Relaxed point defects in Hg2SnGeAs4 (I-4)

Each is one defect in a periodic cell, named by the atoms that it adds and removes. Nearby atoms may have rearranged, and its site needn't be the most stable one. Unless it was free, the lattice is the bulk crystal's, which may come from another functional.

One interstitial H atom (As16Ge4HHg8Sn4), relaxed in r2SCAN+rVV10 with the lattice free:
33
Lattice="6.103 6.0885 -0.0141 6.1042 -6.0894 0.0716 -0.0532 -18.1838 -11.536" pbc="T T T"
As 7.868 -16.953 -10.211
As 4.478 -13.507 -10.111
As 1.597 -16.736 -10.023
As 4.471 -19.686 -9.929
H 7.277 -15.949 -9.224
Ge 9.063 -12.154 -8.654
Ge 3.092 -12.143 -8.645
Hg 6.091 -9.107 -8.578
Hg 5.563 -14.934 -8.222
As 7.725 -7.474 -7.281
As 7.642 -13.603 -7.249
As 4.472 -10.694 -7.231
As 10.471 -10.828 -7.136
Sn 6.087 -12.125 -5.709
Hg 9.089 -9.053 -5.652
Hg 3.009 -9.036 -5.748
Sn 6.124 -6.053 -5.748
As 7.552 -4.436 -4.253
As 7.549 -10.575 -4.171
As 4.701 -7.678 -4.248
As 10.779 -7.653 -4.204
Hg 3.041 -6.126 -2.855
Hg 9.118 -6.065 -2.863
Ge 6.103 -3.006 -2.882
Ge 6.104 -9.118 -2.831
As 4.605 1.67 -1.561
As 4.684 -4.48 -1.533
As 1.456 -1.609 -1.531
As 7.504 -1.573 -1.461
Hg 6.17 -6.01 0.015
Sn 3.133 -2.995 -0.039
Hg 5.878 0.006 -0.03
Sn 9.119 -3.005 0.054
